Relaxed surfaces of ZnTiO3 (R-3)

Miller indices refer to the conventional cell with roughly a = 5.1 Å, c = 14.1 Å. A slab's termination, or an adsorbate's site, needn't be the most stable one. Unless it was free, the lattice is the bulk crystal's, which may come from another functional.

A (0001) slab with H added as an adsorbate (1 H, 12 O, 4 Ti and 4 Zn atoms, net moment 1 μB), relaxed in r2SCAN with the first 6 atoms held:
21
Lattice="5.0711 0 0 -2.5355 4.3917 0 0 0 23.1943" pbc="T T F"
Zn 0.005 0.005 6.701
O 3.224 0.05 6.941
O 0.969 1.588 6.929
O 3.422 2.766 6.931
Ti 0 2.931 7.752
Ti 2.537 1.468 8.244
O -0.855 1.61 9.102
O 1.576 2.843 9.125
O -0.72 4.341 9.108
Zn -0.002 0.012 9.983
Zn 0.053 2.908 10.704
O 3.583 0.058 11.566
O 0.891 1.273 11.576
O 3.32 2.896 11.575
Ti 2.516 1.361 12.463
Ti -2.41 4.195 12.847
O 1.753 0.039 13.711
O 1.903 2.793 13.744
O 4.189 1.258 13.915
Zn 0.135 2.904 14.582
H 3.734 0.923 14.705

A (0001) slab (12 O, 4 Ti and 4 Zn atoms), relaxed in r2SCAN with the first 6 atoms held:
20
Lattice="5.0711 0 0 -2.5355 4.3917 0 0 0 23.1943" pbc="T T F"
Zn 0.005 0.005 6.701
O 3.224 0.05 6.941
O 0.969 1.588 6.929
O 3.422 2.766 6.931
Ti 0 2.931 7.752
Ti 2.537 1.468 8.244
O -0.857 1.608 9.112
O 1.578 2.848 9.116
O -0.723 4.34 9.106
Zn 0.001 0.005 10.015
Zn 0.004 2.929 10.671
O 3.498 0.085 11.571
O 0.863 1.325 11.575
O 3.263 2.985 11.581
Ti 2.539 1.465 12.444
Ti 0.006 0.002 12.933
O 1.853 2.883 13.747
O 1.654 0.167 13.756
O 4.107 1.345 13.757
Zn 0.001 2.928 13.987
